Relaxed point defects in W4Se11In3 (P-3)

Each is one defect in a periodic cell, named by the atoms that it adds and removes. Nearby atoms may have rearranged, and its site needn't be the most stable one. Unless it was free, the lattice is the bulk crystal's, which may come from another functional.

One interstitial W atom (In18Se66W25, charge +1, atomic moments summing to 0.9 μB), relaxed in r2SCAN+rVV10:
109
Lattice="10.014 5.7816 0 0 11.5631 0 0 0 22.3071" pbc="T T T"
Se 1.679 0.993 1.717
Se 3.347 3.837 1.717
Se 0 3.876 1.66
Se 1.661 6.729 1.673
Se 4.992 6.749 1.66
Se 8.345 6.743 1.657
Se 0.017 9.649 1.673
Se 3.321 9.638 1.661
Se 6.674 9.651 1.656
Se 4.976 12.535 1.713
Se 8.32 12.551 1.673
Se 6.682 15.418 1.665
W 1.648 4.798 3.342
W 5.043 4.826 3.327
W 3.321 7.715 3.32
W 6.671 7.715 3.296
W 9.985 7.757 3.321
W 1.696 10.605 3.342
W 4.981 10.57 3.32
W 8.343 10.616 3.319
W 6.652 13.525 3.343
W 10.008 13.497 3.314
W 8.348 16.379 3.321
W 3.336 1.933 3.388
Se 6.689 9.628 4.948
Se 1.594 0.997 5.028
Se 3.384 3.909 5.034
Se 6.69 3.872 4.999
Se 1.65 6.742 4.966
Se 8.32 6.744 4.951
Se 5.006 6.777 4.951
Se 0.013 9.635 4.966
Se 3.335 9.622 4.997
Se 9.99 9.655 4.997
Se 5.021 12.458 5.033
Se 8.338 12.551 4.963
W 3.332 13.483 6.659
Se 5.593 5.766 8.223
Se 8.876 7.741 8.221
Se 5.573 9.598 8.228
Se 2.408 11.607 8.192
Se 2.21 3.655 8.276
Se 8.88 11.575 8.327
Se 5.417 13.587 8.264
Se 2.263 7.672 8.357
Se 8.929 15.46 8.362
In 0.1 0.124 9.592
In 3.4 5.662 9.614
In 6.68 7.69 9.633
In 6.578 11.569 9.598
In 6.671 3.917 9.691
In 0.013 7.717 9.689
In 3.423 9.617 9.683
In 9.948 9.602 9.678
In 3.331 13.444 9.955
In 3.335 5.724 12.419
In 6.676 7.693 12.407
In 0.026 11.571 12.403
In 6.653 11.574 12.408
In 0.003 7.704 12.453
In 3.342 9.62 12.476
In 10.008 9.624 12.47
In 6.675 15.412 12.479
In 3.333 13.46 12.72
Se 1.122 5.777 13.806
Se 7.816 5.799 13.782
Se 4.462 7.659 13.776
Se 1.104 9.648 13.804
Se 7.751 9.634 13.777
Se 7.79 13.469 13.808
Se 1.041 1.919 13.899
Se 4.477 3.886 13.9
Se 4.498 11.488 13.902
Se 1.677 4.811 17.417
Se 5.017 4.824 17.421
Se 0.006 7.707 17.41
Se 3.339 7.708 17.416
Se 6.682 7.708 17.413
Se 10.01 7.707 17.422
Se 1.678 10.603 17.416
Se 5.017 10.59 17.423
Se 8.353 10.602 17.416
Se 3.344 13.489 17.409
Se 6.675 13.489 17.416
Se 8.352 16.376 17.416
W 0.007 3.854 19.068
W 3.348 3.851 19.065
W 1.674 6.741 19.064
W 5.013 6.748 19.068
W 8.348 6.74 19.068
W 0.01 9.634 19.064
W 3.343 9.634 19.068
W 6.688 9.632 19.068
W 1.675 12.528 19.065
W 5.011 12.523 19.065
W 8.351 12.528 19.064
W 6.683 15.415 19.068
Se 0.004 1.925 20.718
Se 1.678 4.815 20.716
Se 5.013 4.818 20.718
Se 0.006 7.707 20.715
Se 3.339 7.707 20.717
Se 6.682 7.707 20.72
Se 1.675 10.602 20.717
Se 5.014 10.597 20.718
Se 8.353 10.602 20.717
Se 3.344 13.489 20.716
Se 6.679 13.487 20.717
Se 8.353 16.376 20.717

One interstitial W atom (In18Se66W25, charge -1, atomic moments summing to 0.5 μB), relaxed in r2SCAN+rVV10:
109
Lattice="10.014 5.7816 0 0 11.5631 0 0 0 22.3071" pbc="T T T"
Se 1.61 0.985 1.53
Se 3.284 3.883 1.542
Se 6.621 3.881 1.533
Se 8.29 6.765 1.543
Se 3.289 9.638 1.533
Se 6.648 9.646 1.548
Se 4.951 12.536 1.525
Se 9.969 15.43 1.538
Se 1.614 6.756 1.552
Se 4.955 6.769 1.553
Se 9.957 9.66 1.56
Se 8.291 12.544 1.557
W 3.277 1.947 3.174
W 1.618 4.835 3.205
W 4.956 4.84 3.194
W 8.294 4.837 3.183
W 3.279 7.724 3.202
W 6.627 7.725 3.205
W 9.96 7.72 3.193
W 1.632 10.623 3.178
W 4.961 10.595 3.171
W 8.29 10.62 3.218
W 6.607 13.522 3.18
W 9.966 13.509 3.198
Se 1.621 0.982 4.841
Se 3.296 3.864 4.846
Se 6.627 3.882 4.838
Se 3.291 9.656 4.846
Se 4.936 12.518 4.79
Se 9.984 15.447 4.815
Se 1.614 6.759 4.862
Se 4.951 6.764 4.855
Se 8.296 6.751 4.851
Se 9.97 9.638 4.852
Se 6.623 9.651 4.86
Se 8.265 12.589 4.851
Se 5.552 13.526 7.645
Se 9.102 11.271 7.761
Se 9.068 15.51 7.996
W 7.887 13.347 8.089
Se 2.368 3.76 8.518
Se 9.008 7.625 8.543
Se 5.72 5.606 8.615
Se 2.306 11.517 8.575
Se 2.178 7.648 8.654
Se 5.652 9.696 8.676
In 0.052 3.932 9.732
In 3.728 13.41 9.769
In 3.433 5.708 9.879
In 6.764 7.658 9.865
In 3.375 9.582 9.95
In 0.039 11.412 9.907
In 6.835 15.111 9.948
In 6.77 11.774 10.015
In 9.852 13.41 9.986
In 3.323 1.959 12.558
In 0.012 3.927 12.556
In 6.725 7.702 12.631
In 3.414 5.772 12.658
In 0.061 7.772 12.74
In 3.369 9.64 12.726
In 0.025 11.56 12.711
In 6.742 15.41 12.732
In 6.681 11.591 12.776
Se 1.105 2.001 13.979
Se 4.476 3.822 14.025
Se 1.169 5.785 14.003
Se 4.53 7.702 14.044
Se 7.845 9.613 14.013
Se 7.813 5.821 14.076
Se 1.158 9.676 14.13
Se 4.41 11.635 14.052
Se 7.865 13.498 14.137
Se 3.322 1.933 17.398
Se 1.661 4.812 17.406
Se 4.998 4.834 17.406
Se 3.311 7.714 17.406
Se 6.663 7.714 17.395
Se 9.99 7.712 17.403
Se 1.662 10.619 17.416
Se 4.998 10.594 17.408
Se 8.335 10.616 17.404
Se 6.645 13.494 17.41
Se 10.001 13.496 17.396
Se 8.338 16.374 17.41
W 1.653 0.978 19.058
W 3.331 3.858 19.053
W 6.661 3.859 19.056
W 1.651 6.745 19.053
W 8.329 6.746 19.052
W 4.992 6.756 19.051
W 3.325 9.64 19.058
W 6.67 9.639 19.052
W 10 9.64 19.052
W 4.987 12.526 19.056
W 8.329 12.538 19.052
W 10.008 15.42 19.056
Se 3.324 1.935 20.705
Se 1.656 4.818 20.701
Se 4.995 4.829 20.702
Se 8.334 4.819 20.702
Se 3.319 7.711 20.703
Se 6.662 7.713 20.7
Se 9.992 7.716 20.704
Se 1.658 10.609 20.706
Se 4.998 10.599 20.704
Se 8.333 10.61 20.701
Se 6.657 13.495 20.704
Se 9.999 13.493 20.703

One interstitial W atom (In18Se66W25, charge -3, atomic moments summing to 0.8 μB), loosely relaxed in r2SCAN+rVV10:
109
Lattice="10.014 5.7816 0 0 11.5631 0 0 0 22.3071" pbc="T T T"
Se 0.133 3.887 1.588
Se 3.47 3.879 1.569
Se 1.822 6.768 1.564
Se 5.168 6.776 1.576
Se 8.49 6.751 1.602
Se 6.827 9.65 1.585
Se 0.161 9.699 1.557
Se 3.504 9.687 1.585
Se 1.839 12.575 1.595
Se 5.21 12.574 1.685
Se 8.445 12.592 1.664
Se 6.818 15.395 1.673
W 0.148 1.957 3.234
W 1.816 4.842 3.238
W 5.088 4.85 3.228
W 3.49 7.744 3.212
W 6.826 7.734 3.247
W 0.196 7.802 3.205
W 1.825 10.64 3.232
W 8.464 10.593 3.245
W 3.49 2.016 3.26
W 5.188 10.588 3.259
W 8.534 16.379 3.258
W 6.826 13.53 3.412
Se 0.149 3.871 4.892
Se 3.473 3.909 4.93
Se 1.837 6.779 4.863
Se 5.136 6.79 4.878
Se 8.505 6.763 4.896
Se 6.833 9.64 4.929
Se 0.193 9.676 4.902
Se 3.479 9.651 4.889
Se 8.687 12.506 4.94
Se 1.813 12.572 4.888
Se 6.768 3.998 4.998
Se 5.069 12.506 5.013
W 6.929 13.497 6.391
Se 8.551 14.912 7.66
Se 7.965 11.583 7.754
Se 1.908 3.856 8.386
Se 5.412 5.808 8.417
Se 1.915 7.567 8.425
Se 4.976 9.698 8.544
Se 5.351 13.723 8.525
Se 8.643 7.999 8.629
Se 1.597 11.456 8.565
In 9.505 13.081 9.516
In 2.876 1.878 9.72
In 3.177 5.688 9.748
In 7.02 4.139 9.777
In 6.334 7.836 9.787
In 6.308 11.6 9.778
In 2.757 9.531 9.91
In 9.359 5.856 10.022
In 9.732 10.066 9.954
In 9.796 13.482 12.348
In 3.142 1.825 12.535
In 6.477 3.762 12.51
In 3.136 5.675 12.544
In 6.643 11.411 12.531
In 6.51 7.628 12.563
In 0.049 3.542 12.666
In 3.036 9.521 12.667
In 9.922 5.851 12.778
Se 0.894 5.797 13.849
Se 4.351 11.446 13.836
Se 4.251 3.75 13.924
Se 4.274 7.601 13.927
Se 7.643 13.392 13.885
Se 7.553 5.715 13.988
Se 0.833 9.509 14.039
Se 7.698 9.5 13.954
Se 1.207 1.785 14.318
Se 0.081 1.935 17.398
Se 1.775 4.818 17.371
Se 5.114 4.832 17.371
Se 0.101 7.715 17.37
Se 3.429 7.718 17.382
Se 6.777 7.715 17.372
Se 1.776 10.617 17.373
Se 5.117 10.6 17.375
Se 8.453 10.614 17.377
Se 3.439 13.494 17.367
Se 6.771 13.497 17.374
Se 8.457 16.382 17.38
W 0.105 3.865 19.035
W 3.447 3.86 19.023
W 1.768 6.748 19.029
W 8.439 6.746 19.039
W 5.109 6.755 19.028
W 0.112 9.641 19.03
W 3.443 9.646 19.03
W 6.785 9.641 19.029
W 1.77 12.538 19.03
W 5.111 12.532 19.027
W 8.445 12.54 19.028
W 6.78 15.421 19.027
Se 0.099 1.934 20.687
Se 1.779 4.822 20.68
Se 5.113 4.825 20.678
Se 0.102 7.715 20.683
Se 3.437 7.717 20.68
Se 6.774 7.716 20.684
Se 1.777 10.612 20.681
Se 5.115 10.607 20.681
Se 8.449 10.614 20.684
Se 3.444 13.498 20.678
Se 6.775 13.498 20.681
Se 8.449 16.378 20.684

One interstitial Se atom (In18Se67W24, charge +2), loosely relaxed in r2SCAN+rVV10:
109
Lattice="10.014 5.7816 0 0 11.5631 0 0 0 22.3071" pbc="T T T"
Se 6.524 3.771 1.497
Se 3.471 9.556 1.493
Se 10.007 9.805 1.496
Se 1.791 1.045 1.559
Se 3.31 3.882 1.598
Se 4.991 6.718 1.601
Se 1.695 6.754 1.596
Se 8.206 6.817 1.557
Se 6.698 9.659 1.6
Se 5.006 12.488 1.596
Se 8.3 12.54 1.6
Se 10.012 15.266 1.56
Se 10.007 5.785 3.209
W 3.396 1.965 3.255
W 8.007 4.622 3.257
W 4.983 4.781 3.26
W 1.635 4.854 3.259
W 3.367 7.719 3.26
W 6.608 7.746 3.257
W 9.999 8.097 3.258
W 2 10.413 3.257
W 5.016 10.556 3.261
W 8.365 10.642 3.262
W 10.008 13.417 3.255
W 6.613 13.496 3.261
Se 1.768 1.044 4.929
Se 3.314 3.877 4.914
Se 4.991 6.723 4.914
Se 1.688 6.752 4.917
Se 8.219 6.8 4.935
Se 0.003 9.506 4.929
Se 6.703 9.655 4.917
Se 4.998 12.486 4.919
Se 8.302 12.548 4.916
Se 6.53 3.775 5.027
Se 3.463 9.56 5.032
Se 10.009 9.797 5.029
Se 2.203 3.864 8.366
Se 5.57 5.762 8.363
Se 2.247 7.727 8.362
Se 8.918 7.724 8.356
Se 5.543 9.647 8.361
Se 2.234 11.547 8.353
Se 8.909 11.542 8.369
Se 5.578 13.502 8.359
Se 8.884 15.423 8.356
In 0.004 0.003 9.727
In 3.34 1.932 9.708
In 3.34 5.787 9.733
In 0.006 7.713 9.71
In 6.679 7.716 9.707
In 6.677 11.568 9.734
In 0.001 3.854 9.774
In 3.34 9.645 9.769
In 6.678 15.417 9.764
In 3.339 5.777 12.519
In -0.001 7.701 12.488
In 6.672 7.705 12.486
In 6.678 11.557 12.52
In 3.338 13.486 12.487
In 6.677 15.411 12.546
In 10.012 17.338 12.519
In 3.336 9.634 12.551
In 10.008 9.627 12.555
Se 1.132 1.912 13.878
Se 4.436 3.84 13.876
Se 1.112 5.796 13.877
Se 7.784 5.801 13.875
Se 4.468 7.698 13.878
Se 1.094 9.619 13.878
Se 7.767 9.619 13.883
Se 4.45 11.583 13.878
Se 7.809 13.479 13.879
Se 0 1.924 17.414
Se 1.68 4.809 17.412
Se 5.019 4.821 17.41
Se 0.008 7.709 17.404
Se 3.338 7.707 17.411
Se 6.685 7.705 17.404
Se 1.68 10.604 17.414
Se 5.018 10.59 17.411
Se 8.358 10.604 17.41
Se 3.344 13.487 17.405
Se 6.675 13.489 17.411
Se 8.357 16.372 17.414
W 3.351 3.85 19.06
W 0.009 3.852 19.064
W 1.675 6.74 19.06
W 5.016 6.746 19.059
W 8.351 6.74 19.064
W 0.013 9.632 19.064
W 3.347 9.633 19.063
W 6.69 9.632 19.059
W 1.676 12.528 19.064
W 5.012 12.521 19.06
W 8.353 12.529 19.06
W 6.685 15.415 19.064
Se 0.005 1.925 20.714
Se 1.681 4.814 20.707
Se 5.014 4.82 20.708
Se 0.008 7.706 20.711
Se 3.344 7.703 20.707
Se 6.684 7.706 20.709
Se 1.679 10.6 20.714
Se 5.02 10.594 20.707
Se 8.353 10.602 20.708
Se 3.346 13.487 20.711
Se 6.68 13.485 20.708
Se 8.355 16.376 20.713

One interstitial Se atom (In18Se67W24, charge -2), loosely relaxed in r2SCAN+rVV10:
109
Lattice="10.014 5.7816 0 0 11.5631 0 0 0 22.3071" pbc="T T T"
Se 1.654 0.982 1.581
Se 3.325 3.861 1.589
Se 6.654 3.859 1.581
Se 1.653 6.746 1.581
Se 4.988 6.753 1.586
Se 8.32 6.753 1.576
Se 3.332 9.642 1.582
Se 6.66 9.646 1.59
Se 9.995 9.649 1.582
Se 4.989 12.532 1.59
Se 8.324 12.534 1.584
Se 10.005 15.423 1.569
W 3.325 1.937 3.242
W 1.653 4.822 3.237
W 4.993 4.828 3.239
W 8.328 4.818 3.22
W 3.317 7.714 3.235
W 6.654 7.717 3.236
W 9.986 7.721 3.226
W 1.662 10.61 3.219
W 4.991 10.608 3.244
W 8.33 10.611 3.239
W 6.657 13.5 3.237
W 9.998 13.495 3.226
Se 1.638 0.977 4.872
Se 3.328 3.864 4.894
Se 6.665 3.863 4.892
Se 1.646 6.748 4.888
Se 8.323 6.735 4.872
Se 4.985 6.756 4.895
Se 0.001 9.646 4.853
Se 3.32 9.637 4.89
Se 6.668 9.643 4.891
Se 9.999 9.642 4.891
Se 4.996 12.536 4.898
Se 8.329 12.542 4.892
Se 3.031 11.605 7.927
Se 8.975 7.832 8.083
Se 9.075 15.243 8.058
Se 2.565 7.591 8.413
In 0.485 11.545 8.433
Se 5.893 9.576 8.464
Se 9.198 11.396 8.531
Se 2.423 3.739 8.579
Se 5.815 5.595 8.591
Se 6.081 13.634 8.809
In 0.253 7.711 9.626
In 3.56 9.676 9.645
In 6.947 7.579 9.807
In 0.188 3.549 9.936
In 3.578 5.66 9.948
In 6.979 11.482 9.908
In 3.729 13.493 9.964
In 7.388 15.653 10.255
Se 1.051 12.021 10.866
In 3.134 9.759 12.387
In 9.788 13.561 12.384
In 6.572 7.611 12.601
In 9.377 16.944 12.6
In 3.158 1.938 12.742
In 3.147 5.72 12.705
In 9.909 9.436 12.716
In 6.656 11.472 12.672
In 6.059 3.776 12.76
Se 0.798 5.833 13.843
Se 4.261 7.798 13.804
Se 1.005 9.53 13.893
Se 4.36 11.507 13.929
Se 7.669 13.505 13.943
Se 0.885 1.691 14.048
Se 7.661 9.499 14.054
Se 7.359 5.716 14.203
Se 3.941 3.874 14.385
Se 3.335 1.956 17.38
Se 1.677 4.841 17.381
Se 8.356 4.839 17.401
Se 5.021 4.862 17.4
Se 0.001 7.74 17.38
Se 3.334 7.738 17.387
Se 6.676 7.739 17.387
Se 9.999 7.74 17.395
Se 1.672 10.637 17.384
Se 5.017 10.623 17.39
Se 8.351 10.642 17.389
Se 6.667 13.525 17.392
W 1.666 0.998 19.038
W 0.003 3.886 19.04
W 3.345 3.884 19.036
W 6.681 3.884 19.05
W 1.669 6.772 19.036
W 5.009 6.783 19.047
W 8.342 6.773 19.048
W 0.012 9.662 19.044
W 3.341 9.667 19.037
W 6.685 9.665 19.042
W 5.005 12.554 19.041
W 8.346 12.564 19.04
Se 3.337 1.958 20.688
Se 1.675 4.845 20.687
Se 8.353 4.844 20.697
Se 5.008 4.852 20.694
Se 0.004 7.735 20.691
Se 3.332 7.741 20.69
Se 6.677 7.742 20.697
Se 10.013 7.741 20.693
Se 1.676 10.635 20.69
Se 5.01 10.627 20.689
Se 8.35 10.635 20.69
Se 6.673 13.517 20.694

One interstitial Se atom (In18Se67W24, charge -4), loosely relaxed in r2SCAN+rVV10:
109
Lattice="10.014 5.7816 0 0 11.5631 0 0 0 22.3071" pbc="T T T"
Se 0.014 3.793 1.449
Se 1.68 12.468 1.417
Se 3.359 3.789 1.465
Se 1.682 6.683 1.47
Se 5.024 6.697 1.465
Se 8.355 6.679 1.467
Se 0.015 9.566 1.463
Se 3.355 9.562 1.46
Se 6.678 9.574 1.459
Se 5.019 12.465 1.474
Se 8.344 12.482 1.453
Se 6.694 15.365 1.474
W 0.034 1.857 3.097
W 1.681 4.745 3.107
W 5.028 4.777 3.107
W 0 7.633 3.113
W 3.354 7.64 3.122
W 6.691 7.658 3.12
W 5.01 10.53 3.116
W 1.694 10.556 3.074
W 8.345 10.555 3.08
W 3.317 13.414 3.109
W 6.688 13.44 3.122
W 8.368 16.321 3.122
Se 0.009 3.789 4.752
Se 3.35 3.786 4.762
Se 1.677 6.668 4.767
Se 5.026 6.693 4.78
Se 8.378 6.691 4.769
Se 0.038 9.575 4.758
Se 3.34 9.579 4.77
Se 6.698 9.586 4.766
Se 1.668 12.489 4.786
Se 5.006 12.465 4.766
Se 8.351 12.46 4.769
Se 6.688 15.368 4.774
Se 1.47 2.552 6.91
Se 2.049 8.099 8.403
Se 8.554 15.913 8.384
Se 8.826 11.852 8.54
Se 8.716 8.105 8.646
Se 5.435 9.908 8.562
Se 2.159 11.93 8.56
Se 5.454 13.776 8.593
Se 5.142 6.13 8.778
Se 2.137 4.302 8.927
In 9.881 6.091 9.818
In 9.799 14.01 9.751
In 3.16 9.932 9.934
In 6.596 11.816 9.902
In 3.274 2.245 10.045
In 6.439 4.22 9.995
In 6.483 7.976 9.99
In 9.841 10.004 10.102
In 2.905 6.428 10.392
In 0.49 7.448 12.402
In 3.492 9.217 12.623
In 0.146 11.424 12.555
In 6.691 7.575 12.729
In 6.824 11.421 12.666
In 3.524 13.313 12.748
In 6.938 15.16 12.692
In 0.134 3.813 12.836
In 3.759 5.402 12.916
Se 1.22 9.501 13.946
Se 8.225 13.223 13.914
Se 1.249 1.769 14.025
Se 7.952 5.656 13.985
Se 4.568 11.29 13.975
Se 7.869 9.482 14.101
Se 1.372 5.639 14.192
Se 4.843 3.39 14.31
Se 4.632 7.534 14.323
Se 0.036 7.667 17.344
Se 6.708 7.669 17.341
Se 5.045 10.545 17.348
Se 1.703 10.574 17.346
Se 3.364 13.451 17.337
Se 6.702 13.452 17.337
Se 0.016 1.89 17.352
Se 1.705 4.762 17.368
Se 5.036 4.802 17.36
Se 3.345 7.669 17.365
Se 8.385 10.576 17.358
Se 8.385 16.332 17.351
W 0.034 3.814 19.01
W 3.371 3.808 19.006
W 1.692 6.695 19.012
W 5.038 6.722 19.006
W 8.371 6.7 19.002
W 0.04 9.595 19
W 3.368 9.603 19.001
W 6.713 9.592 18.999
W 1.699 12.494 19
W 5.035 12.483 18.988
W 8.377 12.499 19.002
W 6.709 15.38 18.994
Se 5.042 4.785 20.649
Se 5.042 10.561 20.647
Se 3.373 13.445 20.649
Se 6.696 13.454 20.643
Se 8.378 16.336 20.649
Se 0.024 1.884 20.654
Se 1.703 4.769 20.664
Se 0.029 7.672 20.654
Se 3.361 7.675 20.656
Se 6.709 7.672 20.655
Se 1.7 10.568 20.653
Se 8.375 10.567 20.651

One interstitial Se atom (In18Se67W24, charge +1, atomic moments summing to 0.7 μB), loosely relaxed in r2SCAN+rVV10:
109
Lattice="10.014 5.7816 0 0 11.5631 0 0 0 22.3071" pbc="T T T"
Se 6.497 3.759 1.524
Se 8.055 6.904 1.5
Se 0.007 9.315 1.497
Se 3.492 9.542 1.518
Se 10.003 9.831 1.522
Se 1.943 12.682 1.496
Se 3.32 3.905 1.643
Se 1.707 6.728 1.64
Se 4.959 6.719 1.647
Se 6.679 9.684 1.646
Se 5.034 12.487 1.641
Se 8.285 12.516 1.645
Se 10.002 5.784 2.727
W 8.021 4.636 3.225
W 9.994 8.073 3.224
W 1.974 10.426 3.219
W 3.426 1.982 3.285
W 1.636 4.839 3.303
W 4.987 4.791 3.306
W 3.35 7.721 3.305
W 6.571 7.765 3.293
W 5.005 10.567 3.305
W 8.359 10.63 3.306
W 10.006 13.38 3.286
W 6.625 13.5 3.306
Se 1.702 1.005 4.833
Se 8.28 6.765 4.842
Se 10.012 15.361 4.834
Se 6.585 3.81 5.044
Se 3.322 3.869 4.961
Se 1.674 6.743 4.964
Se 4.985 6.735 4.963
Se 3.399 9.596 5.046
Se 6.69 9.652 4.964
Se 10.005 9.727 5.045
Se 4.997 12.499 4.965
Se 8.311 12.543 4.962
Se 2.204 3.876 8.417
Se 5.567 5.762 8.411
Se 2.25 7.733 8.404
Se 8.92 7.731 8.383
Se 5.537 9.657 8.406
Se 8.905 11.542 8.408
Se 2.233 11.554 8.384
Se 5.585 13.509 8.41
Se 8.882 15.432 8.382
In 0.003 0.009 9.749
In 3.339 1.933 9.738
In 0.002 7.722 9.726
In 6.684 7.722 9.729
In 6.688 3.861 9.806
In 3.34 5.797 9.78
In 10.01 9.637 9.81
In 3.333 9.657 9.806
In 6.678 11.571 9.778
In 10.009 5.779 12.54
In 6.679 7.709 12.507
In 3.338 13.489 12.515
In 10.009 13.493 12.502
In 3.34 5.778 12.562
In 3.338 9.636 12.585
In 10.012 9.627 12.587
In 6.673 11.557 12.563
In 6.677 15.413 12.584
Se 1.135 1.91 13.91
Se 4.436 3.837 13.916
Se 1.101 5.809 13.905
Se 7.783 5.807 13.907
Se 4.48 7.702 13.91
Se 1.09 9.625 13.904
Se 7.771 9.618 13.918
Se 4.443 11.59 13.919
Se 7.814 13.48 13.912
Se 0.001 1.917 17.387
Se 1.683 4.801 17.376
Se 5.025 4.819 17.375
Se 0.01 7.706 17.37
Se 3.338 7.704 17.376
Se 6.69 7.7 17.37
Se 1.682 10.602 17.386
Se 5.02 10.583 17.376
Se 8.363 10.599 17.376
Se 3.345 13.482 17.37
Se 6.678 13.486 17.375
Se 8.363 16.368 17.387
W 0.012 3.847 19.031
W 3.356 3.847 19.021
W 1.677 6.733 19.022
W 5.016 6.743 19.022
W 8.352 6.735 19.035
W 0.017 9.626 19.035
W 3.349 9.629 19.031
W 6.693 9.628 19.021
W 1.68 12.525 19.035
W 5.017 12.517 19.021
W 8.354 12.523 19.021
W 6.688 15.411 19.03
Se 0.007 1.922 20.687
Se 1.687 4.808 20.672
Se 5.017 4.818 20.673
Se 0.011 7.691 20.673
Se 3.344 7.697 20.673
Se 6.678 7.707 20.673
Se 1.684 10.595 20.686
Se 5.024 10.592 20.672
Se 8.354 10.598 20.673
Se 3.358 13.489 20.673
Se 6.684 13.48 20.673
Se 8.357 16.37 20.686

In in place of one W atom (In19Se66W23, charge -1, atomic moments summing to 1.7 μB), loosely relaxed in r2SCAN+rVV10:
108
Lattice="10.014 5.7816 0 0 11.5631 0 0 0 22.3071" pbc="T T T"
Se 1.493 0.866 1.596
Se 0.047 3.815 1.646
Se 3.34 4.005 1.599
Se 8.257 6.691 1.579
Se 1.664 6.81 1.574
Se 4.988 6.797 1.584
Se 6.741 9.587 1.574
Se 3.336 9.682 1.64
Se 5.145 12.434 1.596
Se 8.391 12.48 1.585
Se 6.645 15.389 1.618
Se 9.943 15.37 1.581
W 5.055 4.923 3.262
W 1.666 4.96 3.259
W 9.848 7.627 3.262
W 3.321 7.736 3.26
W 6.648 7.704 3.258
W 1.544 10.501 3.26
W 5.133 10.505 3.263
W 8.366 10.572 3.26
In 3.342 13.475 3.28
W 6.792 13.464 3.262
W 10.006 13.467 3.254
W 8.302 16.348 3.26
Se 1.478 0.864 4.936
Se 0.047 3.817 4.88
Se 3.346 4.019 4.932
Se 8.251 6.685 4.939
Se 1.659 6.808 4.939
Se 4.985 6.805 4.934
Se 6.75 9.584 4.944
Se 3.335 9.679 4.886
Se 5.154 12.421 4.939
Se 8.394 12.485 4.928
Se 6.648 15.39 4.91
Se 9.949 15.366 4.932
Se 2.205 3.867 8.374
Se 5.571 5.758 8.383
Se 2.249 7.732 8.391
Se 8.927 7.729 8.379
Se 5.542 9.655 8.38
Se 2.239 11.542 8.385
Se 8.919 11.531 8.392
Se 5.58 13.512 8.375
Se 8.881 15.431 8.399
In 0.009 0.012 9.745
In 3.342 1.937 9.708
In 3.339 5.783 9.738
In 0.006 7.71 9.716
In 6.681 7.717 9.703
In 6.68 11.577 9.733
In 0.017 3.848 9.789
In 6.671 3.855 9.789
In 3.346 9.647 9.79
In 3.345 5.775 12.526
In 6.674 7.707 12.484
In 0 11.554 12.534
In 6.678 11.557 12.519
In 3.34 13.485 12.488
In 10.012 13.486 12.494
In 6.677 3.854 12.567
In 3.341 9.633 12.568
In 10.01 9.628 12.566
Se 1.138 1.912 13.897
Se 4.432 3.836 13.899
Se 1.114 5.803 13.892
Se 7.784 5.811 13.899
Se 4.477 7.695 13.897
Se 1.097 9.616 13.902
Se 7.764 9.618 13.896
Se 4.455 11.587 13.896
Se 7.808 13.476 13.896
Se 1.68 4.805 17.413
Se 5.014 4.819 17.413
Se 0.004 7.704 17.403
Se 3.333 7.705 17.41
Se 6.68 7.704 17.402
Se 10.011 7.703 17.412
Se 1.678 10.605 17.412
Se 5.015 10.59 17.413
Se 8.353 10.602 17.411
Se 3.342 13.486 17.41
Se 6.669 13.485 17.413
Se 8.353 16.369 17.41
W 0.005 3.849 19.059
W 3.347 3.849 19.064
W 1.671 6.736 19.058
W 5.01 6.744 19.058
W 8.347 6.737 19.057
W 0.01 9.631 19.057
W 3.343 9.632 19.059
W 6.685 9.63 19.058
W 1.672 12.526 19.064
W 5.009 12.518 19.064
W 8.348 12.526 19.058
W 6.681 15.412 19.06
Se 1.674 4.812 20.714
Se 5.014 4.818 20.714
Se 0.004 7.704 20.707
Se 3.339 7.705 20.711
Se 6.68 7.703 20.707
Se 10.012 7.705 20.714
Se 1.675 10.596 20.713
Se 5.014 10.59 20.714
Se 8.352 10.597 20.711
Se 3.342 13.486 20.721
Se 6.678 13.486 20.715
Se 8.352 16.373 20.71
